Relaxed structures: Bi2Se

Shear strain was applied to Bi2Se between [11-20] and [1-100]. The strain is the decrease of the right angle between them, in hundredths of a radian. Only the atoms relaxed in the strained cells.

Bi2Se (P-3m1), relaxed in r2SCAN+D3(BJ) (VASP):
{"group": "P-3m1", "cell": {"a": 4.332, "c": 17.539}, "sites": [["Bi", "2c", 0, 0, 0.3275], ["Bi", "2d", "1/3", "2/3", 0.1032], ["Bi", "2d", "1/3", "2/3", 0.4237], ["Se", "1a", 0, 0, 0], ["Se", "2d", "1/3", "2/3", 0.8132]]}

Bi2Se (P-3m1), relaxed in rev-vdW-DF2 (VASP):
{"group": "P-3m1", "cell": {"a": 4.37, "c": 17.284}, "sites": [["Bi", "2c", 0, 0, 0.326], ["Bi", "2d", "1/3", "2/3", 0.1046], ["Bi", "2d", "1/3", "2/3", 0.425], ["Se", "1a", 0, 0, 0], ["Se", "2d", "1/3", "2/3", 0.8092]]}

Bi2Se (P-3m1), relaxed in vdW-DF3-opt1 (Quantum ESPRESSO):
{"group": "P-3m1", "cell": {"a": 4.344, "c": 17.087}, "sites": [["Bi", "2c", 0, 0, 0.3256], ["Bi", "2d", "1/3", "2/3", 0.1049], ["Bi", "2d", "1/3", "2/3", 0.4255], ["Se", "1a", 0, 0, 0], ["Se", "2d", "1/3", "2/3", 0.8082]]}

Bi2Se (P-3m1), +0.75% shear strain between [11-20] and [1-100], relaxed in r2SCAN+D3(BJ) (VASP) (doubtful: the k-mesh, or the interpolation on it, may be too coarse):
{"group": "P-1", "cell": {"a": 4.318, "b": 4.332, "c": 17.546, "alpha": 90.0, "beta": 90.0, "gamma": 119.68}, "sites": [["Bi", "2i", 0, 0, 0.3275], ["Bi", "2i", 0.3333, 0.6652, 0.5763], ["Bi", "2i", 0.3333, 0.6657, 0.8968], ["Se", "1a", 0, 0, 0], ["Se", "2i", 0.3334, 0.6684, 0.1868]]}

Bi2Se (P-3m1), +0.75% shear strain between [11-20] and [1-100], relaxed in rev-vdW-DF2 (VASP):
{"group": "P-1", "cell": {"a": 4.356, "b": 4.37, "c": 17.286, "alpha": 90.0, "beta": 90.0, "gamma": 119.68}, "sites": [["Bi", "2i", 0, 0.0001, 0.674], ["Bi", "2i", 0.3333, 0.6659, 0.8954], ["Bi", "2i", 0.3334, 0.6652, 0.575], ["Se", "1a", 0, 0, 0], ["Se", "2i", 0.3333, 0.6684, 0.1908]]}

Bi2Se (P-3m1), +0.75% shear strain between [11-20] and [1-100], relaxed in vdW-DF3-opt1 (Quantum ESPRESSO):
{"group": "P-1", "cell": {"a": 4.33, "b": 4.345, "c": 17.082, "alpha": 90.0, "beta": 90.0, "gamma": 119.68}, "sites": [["Bi", "2i", 0, 0.9999, 0.3256], ["Bi", "2i", 0.3333, 0.6653, 0.5745], ["Bi", "2i", 0.3333, 0.666, 0.8951], ["Se", "1a", 0, 0, 0], ["Se", "2i", 0.3333, 0.6683, 0.1918]]}

Bi2Se (P-3m1), +1.5% shear strain between [11-20] and [1-100], relaxed in r2SCAN+D3(BJ) (VASP) (doubtful: the k-mesh, or the interpolation on it, may be too coarse):
{"group": "P-1", "cell": {"a": 4.304, "b": 4.332, "c": 17.546, "alpha": 90.0, "beta": 90.0, "gamma": 119.35}, "sites": [["Bi", "2i", 0.0001, 0.0002, 0.3275], ["Bi", "2i", 0.3332, 0.6647, 0.8968], ["Bi", "2i", 0.3333, 0.6635, 0.5763], ["Se", "1a", 0, 0, 0], ["Se", "2i", 0.3334, 0.6702, 0.1868]]}

Bi2Se (P-3m1), +1.5% shear strain between [11-20] and [1-100], relaxed in rev-vdW-DF2 (VASP) (doubtful: the k-mesh, or the interpolation on it, may be too coarse):
{"group": "P-1", "cell": {"a": 4.342, "b": 4.37, "c": 17.286, "alpha": 90.0, "beta": 90.0, "gamma": 119.35}, "sites": [["Bi", "2i", 0, 0, 0.3259], ["Bi", "2i", 0.3333, 0.6651, 0.8954], ["Bi", "2i", 0.3334, 0.6635, 0.575], ["Se", "1a", 0, 0, 0], ["Se", "2i", 0.3333, 0.6703, 0.1908]]}

Bi2Se (P-3m1), +1.5% shear strain between [11-20] and [1-100], relaxed in vdW-DF3-opt1 (Quantum ESPRESSO) (doubtful: the k-mesh, or the interpolation on it, may be too coarse):
{"group": "P-1", "cell": {"a": 4.316, "b": 4.345, "c": 17.082, "alpha": 90.0, "beta": 90.0, "gamma": 119.35}, "sites": [["Bi", "2i", 0.0001, 0, 0.6744], ["Bi", "2i", 0.3333, 0.6652, 0.8951], ["Bi", "2i", 0.3336, 0.6634, 0.5745], ["Se", "1a", 0, 0, 0], ["Se", "2i", 0.3332, 0.6703, 0.1918]]}

Bi2Se (P-3m1), +2.25% shear strain between [11-20] and [1-100], relaxed in r2SCAN+D3(BJ) (VASP) (doubtful: the k-mesh, or the interpolation on it, may be too coarse):
{"group": "P-1", "cell": {"a": 4.29, "b": 4.332, "c": 17.546, "alpha": 90.0, "beta": 90.0, "gamma": 119.03}, "sites": [["Bi", "2i", 0, 0.0001, 0.6725], ["Bi", "2i", 0.3332, 0.664, 0.8968], ["Bi", "2i", 0.3333, 0.6623, 0.5764], ["Se", "1a", 0, 0, 0], ["Se", "2i", 0.3334, 0.6718, 0.1868]]}

Bi2Se (P-3m1), +2.25% shear strain between [11-20] and [1-100], relaxed in rev-vdW-DF2 (VASP) (doubtful: the k-mesh, or the interpolation on it, may be too coarse):
{"group": "P-1", "cell": {"a": 4.327, "b": 4.37, "c": 17.286, "alpha": 90.0, "beta": 90.0, "gamma": 119.03}, "sites": [["Bi", "2i", 0.0001, 0.0002, 0.326], ["Bi", "2i", 0.3332, 0.6643, 0.8954], ["Bi", "2i", 0.3336, 0.6611, 0.5749], ["Se", "1a", 0, 0, 0], ["Se", "2i", 0.3329, 0.6726, 0.1909]]}

Bi2Se (P-3m1), +2.25% shear strain between [11-20] and [1-100], relaxed in vdW-DF3-opt1 (Quantum ESPRESSO) (doubtful: the k-mesh, or the interpolation on it, may be too coarse):
{"group": "P-1", "cell": {"a": 4.302, "b": 4.345, "c": 17.082, "alpha": 90.0, "beta": 90.0, "gamma": 119.03}, "sites": [["Bi", "2i", 0.0002, 0.9999, 0.6743], ["Bi", "2i", 0.3333, 0.6648, 0.8951], ["Bi", "2i", 0.3341, 0.661, 0.5743], ["Se", "1a", 0, 0, 0], ["Se", "2i", 0.3328, 0.6726, 0.1919]]}
